Relaxed surfaces of La9Se8Bi7O16 (Amm2)

Miller indices refer to the conventional cell with roughly a = 22.3 Å, b = 5.6 Å, c = 12.5 Å. A slab's termination, or an adsorbate's site, needn't be the most stable one. Unless it was free, the lattice is the bulk crystal's, which may come from another functional.

A (213) slab (28 Bi, 36 La, 64 O and 32 Se atoms), relaxed in r2SCAN with the first 56 atoms held:
160
Lattice="10.4846 0 0 -1.4537 23.4055 0 0 0 28.4172" pbc="T T F"
La 6.584 0.217 11.929
La 0.64 11.827 11.937
Se 3.283 0.027 12.145
Bi 10.32 0.032 12.214
Se 7.814 11.76 12.176
Bi 4.4 11.728 12.28
O 4.782 18.924 12.529
O 8.588 1.445 12.584
O 0.306 7.251 12.632
O 2.624 13.094 12.582
La 2.903 20.376 12.749
Bi 9.018 8.617 12.937
Se 5.6 8.587 13.036
Se -0.393 20.299 13.005
La 6.659 20.275 13.087
La 2.292 8.515 13.278
O 8.593 4.11 13.392
O 0.306 9.927 13.43
O 2.619 15.767 13.365
O 4.782 21.711 13.36
La 6.609 5.523 13.546
La 0.614 17.153 13.488
Se 3.298 5.448 13.783
Bi 4.351 17.152 13.829
Se 7.798 17.194 13.774
Bi -0.116 5.419 13.888
O 2.55 18.453 14.113
O 6.264 0.954 14.233
O 8.594 6.786 14.191
O 0.306 12.604 14.227
Bi 4.502 2.321 14.548
Bi 9.018 13.958 14.529
Se 1.072 2.29 14.63
Se 5.587 13.94 14.614
La 8.258 2.191 14.877
La 2.289 13.887 14.875
O 2.55 21.239 14.943
O 6.275 3.62 15.037
O 8.594 9.463 14.988
O 0.295 15.275 15.013
La 6.609 10.873 15.14
La 0.614 22.668 15.132
Se 7.798 22.478 15.349
Se 3.298 10.806 15.379
Bi 4.351 22.483 15.418
Bi -0.116 10.773 15.484
O 0.266 17.97 15.732
O 4.072 0.49 15.788
O 6.275 6.296 15.835
O 8.593 12.14 15.785
La 8.873 19.421 15.952
Bi 4.503 7.662 16.141
Se 1.084 7.633 16.239
Se 5.576 19.345 16.209
La 2.144 19.32 16.29
La 8.261 7.561 16.481
O 4.876 2.729 7.958
O 9.411 14.384 7.98
Bi 3.227 4.208 8.174
Bi 7.744 15.825 8.15
Se 10.063 4.191 8.34
Se 4.096 15.803 8.316
O 1.058 23.247 8.469
O 7.056 11.439 8.621
O -1.008 17.052 8.601
La 6.792 3.909 8.742
O 4.974 5.378 8.655
La 0.817 15.571 8.747
La 0.575 1.317 8.85
La 5.108 12.899 8.882
Se 7.902 0.999 9.002
Se 1.955 12.708 9.132
Bi 4.246 0.963 9.178
Bi 8.779 12.61 9.249
O -1.195 20.075 9.213
O 2.651 2.448 9.439
O 7.163 14.096 9.442
O 4.847 8.344 9.458
La 7.314 21.421 9.562
Bi 2.95 9.628 9.755
Se 4.087 21.2 9.837
La 0.662 21.319 9.752
Se -0.393 9.482 9.917
O 2.617 5.132 10.048
La 6.77 9.55 10.026
O 7.144 16.799 10.007
O -1.202 22.727 10.099
O 4.779 10.949 10.21
La 0.536 6.494 10.35
La 5.034 18.105 10.293
Bi 8.968 18.267 10.4
Bi 4.5 6.515 10.54
Se 7.716 6.354 10.599
Se 1.712 18.15 10.551
O 6.983 19.473 10.754
O 2.562 7.769 10.895
O 0.35 1.947 11.079
O 4.881 13.605 11.093
Bi 9.04 3.29 11.335
Bi 3.071 14.903 11.308
Se 5.562 3.165 11.413
Se -0.408 14.842 11.415
La 2.313 3.275 11.717
La 6.834 14.973 11.72
O 7.087 22.184 11.726
O 0.316 4.611 11.836
O 2.636 10.39 11.768
O 4.835 16.276 11.805
O 8.546 14.783 16.549
O 4.05 3.106 16.577
O 6.258 8.998 16.639
O 0.248 20.787 16.562
La 2.063 4.44 16.732
La 6.531 16.124 16.757
Se 9.301 4.561 16.962
Se 3.31 16.292 16.968
Bi 5.822 4.467 17.129
Bi -0.201 16.21 17.068
O 4.013 5.788 17.323
O 8.456 17.473 17.293
O 6.343 11.627 17.507
O 0.37 23.378 17.517
Se 7.144 1.367 17.811
Se 1.167 12.996 17.787
Bi 10.369 1.223 17.902
Bi 4.39 12.912 17.879
La 3.844 1.224 18.071
La 8.357 12.951 18.069
O 4.116 8.444 18.194
O 8.576 20.193 18.185
O 1.764 2.601 18.383
La 2.132 9.862 18.388
O 6.251 14.262 18.38
La 6.625 21.581 18.425
Se 9.291 9.903 18.483
Se 3.337 21.566 18.491
Bi 5.948 9.795 18.65
Bi -0.078 21.469 18.601
O 4.058 11.054 18.947
O 1.738 5.306 18.988
O 6.192 16.989 19.008
O 8.582 22.802 18.968
Bi 0.121 6.797 19.185
Se 1.022 18.406 19.206
Se 6.941 6.674 19.276
La 4.389 18.577 19.281
La 3.793 6.507 19.537
La 8.184 18.239 19.462
La 2.029 15.459 19.635
La 8.08 3.834 19.665
O 3.889 14.01 19.722
O 9.9 2.359 19.765
O 1.844 7.962 19.802
O 6.301 19.727 19.763
Se 4.774 3.578 20.043
Se 9.298 15.282 20.022
Bi 5.589 15.265 20.236
Bi 1.154 3.554 20.253
O 9.978 5.012 20.436
O 3.857 16.638 20.454

A (100) slab (14 Bi, 18 La, 32 O and 16 Se atoms), relaxed in r2SCAN:
80
Lattice="5.618 0 0 0 12.476 0 0 0 38.0705" pbc="T T F"
Se 2.809 2.934 7.764
La 0 1.247 8.02
Bi 0 4.906 8.187
O 1.325 6.127 9.227
O 4.293 6.127 9.227
O 1.335 12.47 9.197
O 4.282 12.47 9.197
Bi 2.809 1.037 10.393
Se 0 3.182 10.37
La 2.809 4.937 10.605
Bi 0 7.373 10.589
Se 2.809 9.417 10.748
La 0 11.116 10.68
O 1.416 0.038 12.01
O 4.202 0.038 12.01
O 1.349 6.314 11.994
O 4.269 6.314 11.994
Se 2.809 3.2 13.331
Bi 2.809 11.376 13.319
Bi 0 5.179 13.439
La 2.809 7.715 13.409
Se 0 9.399 13.44
La 0 1.378 13.461
O 1.433 0.039 14.806
O 4.185 0.039 14.806
O 1.359 6.278 14.789
O 4.259 6.278 14.789
Bi 2.809 1.09 16.243
Se 0 3.128 16.25
La 2.809 4.858 16.152
La 0 11.092 16.158
Bi 0 7.358 16.271
Se 2.809 9.323 16.302
O 1.39 6.189 17.578
O 4.228 6.189 17.578
O 1.422 12.428 17.586
O 4.196 12.428 17.586
La 0 1.187 19.034
Se 2.809 3.161 19.024
La 0 4.908 19.035
La 2.809 7.425 19.037
Se 0 9.399 19.046
La 2.809 11.146 19.036
O 1.387 6.19 20.485
O 4.231 6.19 20.485
O 1.419 12.427 20.492
O 4.199 12.427 20.492
Bi 2.809 1.12 21.8
Se 0 3.085 21.768
Bi 0 7.328 21.827
Se 2.809 9.366 21.821
La 2.809 4.854 21.912
La 0 11.096 21.919
O 1.45 0.04 23.281
O 4.168 0.04 23.281
O 1.376 6.277 23.265
O 4.242 6.277 23.265
Se 2.809 3.161 24.63
La 2.809 7.616 24.61
Bi 2.809 11.417 24.631
La 0 1.477 24.662
Se 0 9.438 24.739
Bi 0 5.138 24.752
O 1.46 0.076 26.076
O 4.158 0.076 26.076
O 1.393 6.276 26.061
O 4.225 6.276 26.061
Se 0 3.179 27.323
La 2.809 4.878 27.39
Bi 2.809 1.135 27.481
La 0 11.175 27.466
Bi 0 7.275 27.677
Se 2.809 9.42 27.7
O 1.484 12.365 28.843
O 4.134 12.365 28.843
O 1.473 6.232 28.873
O 4.144 6.232 28.873
Bi 2.809 11.144 29.883
La 2.809 7.485 30.05
Se 0 9.172 30.306

A (213) slab (28 Bi, 36 La, 64 O and 32 Se atoms), relaxed in r2SCAN with the first 57 atoms held:
160
Lattice="10.4846 0 0 -1.4537 23.4055 0 0 0 28.547" pbc="T T F"
La 4.357 18.466 12.033
Bi -0.013 6.708 12.221
Se 7.053 6.678 12.32
Se 1.06 18.39 12.289
La 8.113 18.366 12.37
La 3.745 6.606 12.562
O 4.072 13.857 12.649
O 6.236 19.801 12.643
O 10.047 2.2 12.676
O 1.76 8.018 12.714
La 8.063 3.614 12.829
La 2.068 15.243 12.772
Se 4.752 3.539 13.066
Bi 5.805 15.242 13.112
Se 9.252 15.284 13.058
Bi 1.338 3.509 13.172
O 4.004 16.543 13.396
O 10.048 4.877 13.474
O 1.759 10.695 13.51
O 6.264 22.45 13.517
Bi 5.956 0.412 13.832
Bi -0.013 12.049 13.812
Se 2.525 0.381 13.913
Se 7.041 12.03 13.897
La 9.712 0.282 14.161
La 3.743 11.977 14.159
O 4.004 19.329 14.227
O 7.729 1.71 14.32
O -0.437 7.553 14.272
O 1.748 13.366 14.297
La 8.063 8.963 14.424
La 2.068 20.759 14.416
Se -1.233 20.568 14.632
Se 4.752 8.896 14.663
Bi 5.805 20.573 14.701
Bi 1.338 8.864 14.767
O 1.72 16.06 15.016
O 7.729 4.387 15.119
O -0.438 10.23 15.069
O 4.072 21.986 15.071
La -0.158 17.512 15.236
Bi 5.956 5.753 15.424
Se 2.538 5.723 15.523
Se 7.03 17.435 15.492
La 3.597 17.411 15.574
La 9.714 5.651 15.765
O 1.72 18.847 15.847
O 5.531 1.246 15.879
O 7.729 7.063 15.917
O -0.443 12.903 15.852
La 3.547 2.659 16.033
La 8.037 14.289 15.975
Se 0.236 2.584 16.27
Bi 1.289 14.288 16.316
Se 4.736 14.33 16.261
Bi 7.307 2.554 16.375
O -0.512 15.588 16.599
O 2.551 20.938 7.779
O 8.525 9.145 7.913
La 6.682 10.656 8.209
Se 8.152 22.446 8.23
La 0.708 22.514 8.175
Se 3.588 10.639 8.326
O 0.131 17.919 8.504
O 4.114 0.266 8.642
O 6.314 6.085 8.646
Bi -0.408 10.397 8.629
O 8.561 11.916 8.636
Bi 4.121 22.128 8.573
La 8.791 19.537 8.852
Bi 4.199 7.939 9
La 2.044 19.042 9.074
Se 5.646 19.287 9.116
Se 1.24 7.626 9.178
La 8.075 7.24 9.312
O 8.484 14.989 9.336
O 3.963 3.317 9.374
O 0.334 20.62 9.436
O 6.278 8.857 9.565
La 6.479 16.258 9.666
La 2.049 4.636 9.75
Bi -0.344 16.248 9.893
Se 3.325 16.25 9.898
Se 9.405 4.435 9.963
Bi 5.682 4.543 9.975
O 8.459 17.571 10.189
O 4.04 5.888 10.342
O 6.286 11.658 10.286
O 0.358 23.398 10.27
Bi 10.246 1.441 10.592
Bi 4.326 13.008 10.595
La 3.765 1.4 10.722
La 8.27 13.054 10.707
Se 7.118 1.236 10.804
Se 1.1 12.907 10.757
O 6.218 14.348 11.003
O 8.577 20.296 11.037
O 1.733 2.69 11.062
O 4.068 8.559 11.073
Se 9.314 9.826 11.234
Se 3.35 21.462 11.168
La 6.647 21.718 11.225
La 2.1 9.945 11.258
Bi -0.152 21.617 11.524
Bi 5.852 9.86 11.594
O 6.252 17.017 11.831
O 4.092 11.217 11.892
O 8.618 22.962 11.894
O 1.776 5.353 11.97
O 5.519 3.896 16.601
O 7.697 9.722 16.663
O 1.742 21.452 16.676
Bi 5.91 11.002 16.971
Bi -0.002 22.798 17.041
Se 2.45 11.056 17.295
La 3.733 22.68 17.338
La 9.647 11.038 17.371
Se 6.999 22.834 17.351
O 3.238 0.692 17.523
O 5.504 6.531 17.495
O 7.65 12.406 17.458
O -0.43 18.324 17.531
Se 0.104 8.041 17.758
Se 4.769 19.656 17.768
La 3.542 7.841 17.874
Bi 1.462 19.531 17.919
La 8.051 19.63 17.903
Bi 7.612 7.924 18.035
O 3.256 3.381 18.233
O 7.724 15.043 18.218
O 5.455 9.27 18.267
O -0.443 21.022 18.324
Se 2.49 16.557 18.549
Bi 1.621 4.715 18.639
Se 8.381 4.789 18.616
La 5.896 16.541 18.597
La 5.251 4.64 18.832
La -0.808 16.322 18.764
O 1.031 0.399 19.036
O 5.44 12.048 18.953
O 7.789 17.682 19.11
La 3.537 13.588 19.193
La 9.723 2.029 19.293
O 3.324 5.933 19.254
Se 6.059 1.632 19.39
Se 0.197 13.338 19.358
Bi 7.284 13.22 19.459
Bi 3.147 1.301 19.609
O 5.422 14.674 19.809
O 3.205 8.993 19.937
Bi 1.687 10.506 19.942
O 0.988 3.189 19.968
O 7.77 20.765 19.999
Bi 6.267 22.289 19.98
Se 8.162 10.201 20.133
La 5.109 10.228 20.349
Se 2.281 22.042 20.279
La -0.821 22.006 20.401
O 9.266 0.13 20.691
O 3.242 11.742 20.656

A (413) slab (28 Bi, 36 La, 64 O and 32 Se atoms), relaxed in r2SCAN with the first 80 atoms held:
160
Lattice="10.4846 0 0 -2.9074 26.1129 0 0 0 25.8007" pbc="T T F"
O -0.443 7.505 10.727
O 1.72 10.772 10.691
O 4.004 14.135 10.728
O 5.532 0.996 10.754
O 7.729 4.228 10.786
O 6.264 17.334 10.805
O -1.892 20.6 10.764
O 0.306 23.831 10.798
La 3.547 2.325 11.247
La 8.037 8.819 11.186
La -0.158 12.125 11.26
La 2.068 15.474 11.262
La 6.609 21.932 11.26
Bi 5.956 5.467 11.411
Se -1.233 15.236 11.425
Bi 4.502 18.582 11.446
Bi -1.466 25.081 11.429
Se 0.236 2.202 11.462
Se 2.525 5.428 11.489
Bi 1.289 8.734 11.516
Se 4.736 8.788 11.473
Se 7.03 11.988 11.49
Bi 5.805 15.224 11.493
Se 1.072 18.532 11.517
Se 3.298 21.801 11.471
Se 5.6 25.028 11.518
Bi 7.307 2.145 11.556
La 3.597 11.944 11.563
Bi -0.116 21.747 11.566
La 9.712 5.312 11.729
La 8.258 18.376 11.733
La 2.292 24.899 11.735
O -0.512 9.926 12.11
O 3.214 0.117 12.228
O 5.531 3.395 12.183
O 7.718 6.625 12.204
O 1.72 13.269 12.18
O 4.072 16.503 12.199
O 6.275 19.721 12.238
O -1.891 22.999 12.195
O 5.526 5.794 13.598
O 7.689 9.06 13.562
O -0.512 12.423 13.599
O 4.078 18.888 13.636
O -1.891 25.397 13.625
O 3.213 2.517 13.657
O 1.748 15.622 13.676
O 6.275 22.12 13.669
La 9.516 0.614 14.118
La 3.522 7.108 14.057
La 5.811 10.413 14.131
La 8.037 13.763 14.133
La 2.093 20.221 14.131
Se 6.205 0.49 14.334
Bi 1.441 3.755 14.282
Se 0.221 7.077 14.344
Se 4.736 13.525 14.296
Bi -0.013 16.871 14.318
Se -1.217 20.09 14.343
Bi 4.503 23.369 14.3
Bi 2.791 0.433 14.427
Se 8.495 3.717 14.36
Bi 7.258 7.023 14.387
La -0.918 10.233 14.434
Se 2.514 10.276 14.361
Bi 1.289 13.513 14.364
Se 7.041 16.821 14.389
Bi 5.853 20.035 14.437
Se 1.084 23.316 14.389
La 5.196 3.601 14.601
La 3.743 16.664 14.605
La -2.224 23.187 14.606
O 5.457 8.214 14.982
O 1.016 1.684 15.054
O 3.202 4.913 15.075
O 7.689 11.558 15.051
O -0.443 14.792 15.07
O 1.759 18.01 15.11
O 4.079 21.287 15.066
O 6.275 24.519 15.099
O 6.169 12.551 7.783
O 8.498 15.887 7.785
O 9.966 2.747 7.905
O 3.995 9.265 7.888
O 0.389 18.958 7.877
O 2.561 22.321 7.887
O 4.938 25.418 7.903
O 1.741 5.926 8.028
La 1.993 10.566 8.417
La 4.277 13.944 8.432
La 7.997 4.038 8.485
La 8.102 13.72 8.534
La 6.603 17.208 8.49
La 0.659 23.615 8.497
Bi 5.629 0.9 8.593
Se 4.878 3.727 8.614
Bi -0.058 7.2 8.578
Bi 5.699 10.541 8.643
Se 1.146 13.606 8.641
Se 3.449 16.972 8.578
Bi -1.753 20.537 8.604
Se -2.487 23.372 8.648
Se 2.709 0.529 8.688
Se 7.025 7.02 8.683
Se 9.304 10.526 8.651
Bi -0.217 17.078 8.666
La 2.167 20.111 8.734
Se 5.797 20.179 8.699
Bi 4.285 23.527 8.723
La 9.532 0.493 8.751
Bi 1.184 3.847 8.755
La 3.709 7.114 8.793
O 3.967 11.696 9.222
O 7.68 1.835 9.331
O -0.479 5.12 9.342
O 1.708 8.365 9.293
O 6.249 14.972 9.262
O -1.894 18.218 9.37
O 0.285 21.425 9.358
O 2.612 24.718 9.36
O 9.206 0.774 16.486
O 1.016 4.078 16.458
O 3.188 7.323 16.457
O 5.524 10.658 16.518
O 7.778 13.895 16.502
O -0.399 17.164 16.514
O 1.778 20.403 16.5
O 4.095 23.697 16.487
La 9.475 5.329 17.035
Se 3.873 1.966 17.129
Bi 7.503 1.959 17.129
Se 6.182 5.423 17.09
Se 8.452 8.679 17.104
Se 0.268 11.895 17.113
La 3.601 11.925 17.117
La 8.251 18.524 17.14
Bi 0.105 21.594 17.148
Se -1.412 24.972 17.142
La 2.193 25.019 17.11
Bi 2.761 5.28 17.216
La 1.332 8.66 17.154
Bi 7.363 11.694 17.2
Bi 6.126 15.112 17.166
Se 2.405 15.261 17.223
Se 4.556 18.471 17.158
Se 6.884 21.67 17.165
La 5.154 8.412 17.255
Bi 1.676 18.1 17.274
Bi 6.06 24.695 17.254
La 0.724 1.866 17.355
La -0.717 14.951 17.368
La 3.742 21.508 17.367
O 0.9 6.474 17.809
O 6.979 0.008 17.918
O 9.246 3.149 17.93
O 3.239 9.789 17.88
O 5.571 13.093 17.87
O 7.829 16.242 17.994
O -0.534 19.696 17.968
O 1.827 22.804 17.968

A (113) slab (28 Bi, 36 La, 64 O and 32 Se atoms), relaxed in r2SCAN with the first 66 atoms held:
160
Lattice="10.4846 0 0 4.5155 22.6781 0 0 0 29.5792" pbc="T T F"
Se 10.115 10.47 12.169
O 2.55 0.586 12.27
La 0.614 2.028 12.255
La 6.807 10.433 12.419
O 4.822 11.852 12.37
Se 7.798 1.87 12.496
Bi 4.351 1.885 12.564
O 2.619 3.336 12.731
O 4.821 14.615 12.78
Bi 13.533 15.998 12.888
Se 10.103 15.992 12.975
La 11.124 7.509 13.106
O 2.624 6.088 13.154
La 6.804 15.976 13.241
O 4.81 17.371 13.182
Se 7.814 7.468 13.352
Bi 4.4 7.454 13.46
O 4.782 20.14 13.513
La 13.388 21.607 13.526
O 2.625 8.85 13.566
Se 10.091 21.568 13.79
O 0.266 0.337 13.942
La 11.124 13.03 13.929
La 6.659 21.555 13.874
O 2.625 11.613 13.978
Se 7.814 12.997 14.175
Bi 4.4 12.98 14.283
O 10.779 3.082 14.432
O 13.109 14.375 14.389
Se 5.587 4.461 14.636
Bi 9.018 4.481 14.551
La 11.099 18.521 14.713
O 13.103 17.131 14.786
La 2.289 4.399 14.895
O 10.79 5.835 14.851
Bi 4.351 18.568 15.05
Se 7.798 18.602 14.99
O 13.035 19.896 15.147
O 10.791 8.597 15.264
Bi 9.018 9.993 15.373
Se 5.6 9.978 15.475
O 8.519 0.093 15.576
La 6.584 1.535 15.561
La 2.292 9.941 15.725
O 10.791 11.36 15.676
Se 3.283 1.377 15.802
Bi 10.32 1.392 15.87
O 8.588 2.843 16.037
O 10.79 14.122 16.086
Bi 9.018 15.505 16.194
Se 5.587 15.499 16.281
La 6.609 7.016 16.412
O 8.593 5.595 16.46
La 12.773 15.484 16.547
O 10.779 16.878 16.488
Se 3.298 6.976 16.658
Bi 10.369 6.961 16.766
O 10.751 19.647 16.819
La 8.873 21.115 16.832
O 8.594 8.358 16.872
Se 5.576 21.075 17.096
La 6.609 12.537 17.235
La 12.628 21.063 17.18
O 10.751 22.522 17.248
O 8.594 11.12 17.284
Se 3.298 12.505 17.482
O 9.387 3.914 7.967
Bi 7.741 5.404 7.974
Se 4.099 5.459 8.139
O 9.49 6.624 8.308
La 11.307 5.181 8.572
O 9.447 9.607 8.722
Bi 7.691 10.975 8.802
O 7.013 1.158 8.887
Se 4.064 10.929 8.992
La 5.083 2.677 9.052
Se 1.929 2.379 9.237
O 9.451 12.243 9.155
Bi 8.749 2.338 9.441
La 11.316 10.872 9.407
O 7.164 3.873 9.484
O 9.44 15.181 9.591
Bi 7.673 16.501 9.613
O 7.128 6.62 9.693
La 5.056 8.034 9.796
Se 4.038 16.446 9.789
O 9.42 17.835 9.897
Bi 9.007 7.951 10.041
Se 1.764 7.888 10.103
O 9.273 20.832 10.108
O 7.138 9.354 10.163
La 11.286 16.461 10.232
La 7.301 22.193 10.226
La 11.124 22.105 10.449
Se 14.566 22.02 10.522
O 4.751 0.893 10.573
O 7.111 12.128 10.563
La 5.045 13.531 10.635
Bi 8.979 13.497 10.903
Se 12.265 13.471 10.936
O 7.108 14.878 10.98
O 4.861 3.622 11.167
Bi 3.068 4.99 11.24
Se 10.074 4.874 11.333
O 7.118 17.656 11.367
La 5.023 18.984 11.431
O 4.83 6.369 11.535
Bi 8.925 19.192 11.544
La 6.811 5.005 11.63
Se 12.207 19.138 11.67
O 6.96 20.425 11.673
O 4.838 9.084 11.96
Bi 3.074 10.494 12.062
Bi 10.338 12.494 17.613
O 8.579 13.885 17.679
O 6.362 2.566 17.819
Se 1.158 3.942 17.892
Bi 4.432 3.856 17.984
O 8.546 16.599 18.086
La 6.544 17.981 18.08
La 8.367 3.921 18.184
O 6.299 5.312 18.243
Se 13.8 18.166 18.279
Bi 10.286 18.088 18.383
O 8.46 19.372 18.436
O 6.302 8.088 18.658
Se 11.635 9.493 18.708
Bi 4.428 9.485 18.763
O 8.584 22.178 18.933
La 2.121 0.921 18.962
Se 9.311 0.917 19.039
La 8.366 9.442 19.021
O 6.304 10.839 19.085
Bi 5.898 0.833 19.162
O 4.08 2.182 19.295
La 2.112 6.527 19.423
O 6.279 13.622 19.468
Se 11.628 15.05 19.519
Bi 4.394 15.049 19.604
O 3.977 5.146 19.693
Se 9.354 6.504 19.819
La 8.346 14.997 19.848
Bi 5.735 6.452 20.01
O 6.257 16.359 19.969
O 3.975 7.791 20.06
O 6.191 19.145 20.195
Se 11.509 20.574 20.205
La 4.393 20.775 20.245
La 12.588 12.117 20.252
O 3.968 10.737 20.498
La 8.19 20.444 20.475
Se 9.347 12.041 20.639
O 6.313 21.961 20.565
Bi 5.731 12.022 20.84
O 3.969 13.374 20.919
La 12.505 17.762 21.045
O 3.885 16.344 21.301
Se 9.297 17.583 21.448
Bi 5.586 17.64 21.663
O 3.859 19.035 21.695

A (013) slab (28 Bi, 36 La, 64 O and 32 Se atoms), relaxed in r2SCAN with the first 77 atoms held:
160
Lattice="10.4846 0 0 0 22.4305 0 0 0 27.6887" pbc="T T F"
Se 5.576 0 11.43
O 0.266 1.454 11.366
O 0.295 4.241 11.447
Se 5.587 5.635 11.445
Bi 9.018 5.642 11.359
Bi 9.018 11.215 11.359
Se 5.587 16.795 11.445
Bi 9.018 16.788 11.359
O 0.295 18.189 11.447
O 0.266 20.977 11.366
La 2.144 0 11.515
O 0.306 7.026 11.456
O 0.306 9.819 11.457
Se 5.6 11.215 11.462
O 0.306 12.612 11.457
O 0.306 15.405 11.456
La 2.289 5.611 11.711
La 2.292 11.215 11.715
La 2.289 16.819 11.711
La 6.584 2.878 12.791
La 6.609 8.424 12.826
La 6.609 14.006 12.826
La 6.584 19.553 12.791
O 8.519 1.454 13.019
O 8.519 20.977 13.019
Se 3.283 2.757 13.054
Bi 10.32 2.781 13.118
O 8.588 4.241 13.069
O 8.593 7.026 13.082
Se 3.298 8.42 13.074
O 8.594 9.819 13.083
O 8.594 12.612 13.083
Se 3.298 14.01 13.074
O 8.593 15.405 13.082
O 8.588 18.189 13.069
Bi 10.32 19.649 13.118
Se 3.283 19.674 13.054
Bi 10.369 8.422 13.184
Bi 10.369 14.009 13.184
La 4.357 0 14.505
O 6.236 1.454 14.709
Bi 4.502 5.642 14.701
Bi 4.503 11.215 14.702
Bi 4.502 16.788 14.701
O 6.236 20.977 14.709
Se 1.06 0 14.773
O 6.264 4.241 14.79
Se 1.072 5.635 14.788
O 6.275 7.026 14.798
O 6.275 9.819 14.799
Se 1.084 11.215 14.805
O 6.275 12.612 14.799
O 6.275 15.405 14.798
Se 1.072 16.795 14.788
O 6.264 18.189 14.79
La 8.113 0 14.858
La 8.258 5.611 15.054
La 8.261 11.215 15.057
La 8.258 16.819 15.054
La 2.068 2.878 16.134
La 2.068 19.553 16.134
La 2.093 8.424 16.168
La 2.093 14.006 16.168
O 4.004 1.454 16.361
Se 9.252 2.757 16.396
O 4.072 4.241 16.412
O 4.078 7.026 16.425
Se 9.267 8.42 16.417
O 4.079 9.819 16.426
O 4.079 12.612 16.426
Se 9.267 14.01 16.417
O 4.078 15.405 16.425
O 4.072 18.189 16.412
Se 9.252 19.674 16.396
O 4.004 20.977 16.361
Bi 5.805 2.781 16.461
Bi 5.805 19.649 16.461
La 2.892 0 7.874
O 4.814 1.362 8.023
Bi 3.169 5.655 8.04
Bi 3.169 16.776 8.04
O 4.814 21.068 8.023
Se 10.164 0 8.097
Bi 3.173 11.215 8.052
O 4.912 4.296 8.172
Se 10.009 5.64 8.225
O 4.933 6.953 8.207
O 4.929 9.888 8.208
Se 10.033 11.215 8.249
O 4.929 12.543 8.208
O 4.933 15.477 8.207
Se 10.009 16.79 8.225
O 4.912 18.134 8.172
La 6.546 0 8.37
La 6.785 5.612 8.663
La 6.798 11.215 8.664
La 6.785 16.819 8.663
La 0.504 2.896 9.473
La 0.527 8.431 9.499
La 0.527 14 9.499
La 0.504 19.534 9.473
O 2.502 1.466 9.565
O 2.6 4.235 9.609
O 2.597 7.031 9.632
O 2.601 9.814 9.633
O 2.601 12.617 9.633
O 2.597 15.399 9.632
O 2.6 18.196 9.609
O 2.502 20.965 9.565
Se 7.726 2.713 9.716
Bi 4.408 2.791 9.667
Bi 4.408 19.639 9.667
Se 7.726 19.718 9.716
Bi 4.465 8.428 9.765
Se 7.749 8.413 9.801
Bi 4.465 14.003 9.765
Se 7.749 14.017 9.801
La 8.877 0 11.179
Bi 5.829 8.417 16.557
Bi 5.829 14.013 16.557
Se 7.09 0 17.952
La 10.309 0 17.991
Se 7.108 5.645 18.045
Se 7.108 16.786 18.045
Bi 10.395 5.633 18.105
Se 7.115 11.215 18.072
Bi 10.401 11.215 18.121
Bi 10.395 16.797 18.105
O 1.754 1.45 18.16
O 1.764 4.251 18.216
O 1.783 7.026 18.231
O 1.786 9.825 18.236
O 1.786 12.605 18.236
O 1.783 15.404 18.231
O 1.764 18.18 18.216
O 1.754 20.98 18.16
La 3.773 0 18.26
La 3.848 5.592 18.387
La 3.851 11.215 18.392
La 3.848 16.838 18.387
La 8.023 2.853 19.222
La 8.079 8.422 19.224
La 8.079 14.009 19.224
La 8.023 19.578 19.222
Se 4.832 2.817 19.583
O 9.923 4.195 19.641
Se 4.836 8.421 19.609
Se 4.836 14.01 19.609
O 9.923 18.236 19.641
Se 4.832 19.613 19.583
O 9.838 1.556 19.652
O 9.943 7.101 19.661
O 9.946 9.751 19.669
O 9.946 12.68 19.669
O 9.943 15.33 19.661
O 9.838 20.875 19.652
Bi 1.148 2.804 19.774
Bi 1.218 8.417 19.817
Bi 1.218 14.014 19.817
Bi 1.148 19.627 19.774
